Relaxed surfaces of Zn2FClBr2 (Cmc21)

Miller indices refer to the conventional cell with roughly a = 7.3 Å, b = 14.2 Å, c = 6.5 Å. A slab's termination, or an adsorbate's site, needn't be the most stable one. Unless it was free, the lattice is the bulk crystal's, which may come from another functional.

A (010) slab (8 Br, 4 Cl, 4 F and 8 Zn atoms), relaxed in r2SCAN:
24
Lattice="6.3484 0 0 0 7.1757 0 0 0 25.1962" pbc="T T F"
Cl 2.429 0 6.97
F 2.685 3.588 7.447
Br 5.599 1.798 7.96
Br 5.599 5.378 7.96
Zn 3.186 1.844 8.111
Zn 3.186 5.332 8.111
Zn 0.012 1.844 10.244
Zn 0.012 5.332 10.244
Br 2.424 1.798 10.394
Br 2.424 5.378 10.394
F 5.859 3.588 10.907
Cl 5.603 0 11.385
Cl 2.429 3.588 13.812
F 2.685 0 14.289
Br 5.599 1.79 14.802
Br 5.599 5.386 14.802
Zn 3.186 1.744 14.953
Zn 3.186 5.432 14.953
Zn 0.012 1.744 17.085
Zn 0.012 5.432 17.085
Br 2.424 1.79 17.236
Br 2.424 5.386 17.236
F 5.859 0 17.749
Cl 5.603 3.588 18.226

A (021) slab (24 Br, 12 Cl, 12 F and 24 Zn atoms), relaxed in r2SCAN with the first 28 atoms held:
72
Lattice="9.9991 0 0 -5.1495 13.3957 0 0 0 27.9008" pbc="T T F"
Br 0.302 2.034 11.624
Br -0.988 5.39 11.624
Br -2.273 8.732 11.624
Br -3.563 12.088 11.624
Cl 6.961 2.676 13.28
Cl 4.386 9.374 13.28
Zn 1.398 2.406 13.735
Zn 0.074 5.848 13.735
Zn -1.177 9.103 13.735
Zn -2.5 12.546 13.735
F 2.795 1.075 13.819
F 5.837 6.088 13.793
F 0.221 7.772 13.819
F 3.262 12.786 13.793
Cl 1.997 4.612 13.956
Cl -0.577 11.309 13.956
Zn 7.922 1.07 14.611
Zn 6.599 4.512 14.611
Zn 5.347 7.768 14.611
Zn 4.024 11.21 14.611
Br -0.048 1.9 15.606
Br -1.338 5.256 15.606
Br -2.622 8.597 15.606
Br -3.912 11.953 15.606
Br 6.271 0.485 16.277
Br 4.981 3.841 16.277
Br 3.696 7.182 16.277
Br 2.406 10.538 16.277
Br 5.216 2.005 7.443
Br 2.641 8.703 7.443
Cl 1.134 4.28 8.629
Cl 5.559 5.981 8.556
Cl -1.441 10.978 8.629
Cl 2.984 12.679 8.556
F 2.445 0.94 9.211
Zn 6.596 0.91 9.155
Zn 5.507 3.743 9.155
F -0.13 7.638 9.211
Zn 4.022 7.608 9.155
Zn 2.932 10.441 9.155
F 7.087 2.725 9.701
F 4.512 9.423 9.701
Zn 1.987 2.639 10.002
Zn 0.668 6.07 10.002
Zn -0.587 9.337 10.002
Zn -1.907 12.768 10.002
Br 5.303 0.104 11.021
Br 4.007 3.476 11.021
Br 2.728 6.801 11.021
Br 1.432 10.174 11.021
F 2.2 4.69 18.154
F -0.374 11.388 18.154
Zn 7.404 0.872 18.364
Zn 6.081 4.312 18.364
F 6.228 6.238 18.419
Zn 4.829 7.57 18.364
Zn 3.507 11.01 18.364
F 3.654 12.936 18.419
Cl 8.012 3.08 18.549
Cl 5.438 9.778 18.549
Cl 2.546 0.979 18.758
Cl -0.028 7.677 18.758
Zn 2.6 3.212 19.376
Zn 1.507 6.054 19.376
Zn 0.025 9.91 19.376
Zn -1.068 12.752 19.376
Br 6.036 0.417 20.298
Br 4.761 3.734 20.298
Br 3.461 7.114 20.298
Br 2.186 10.432 20.298
Br 0.88 4.182 20.836
Br -1.694 10.88 20.836
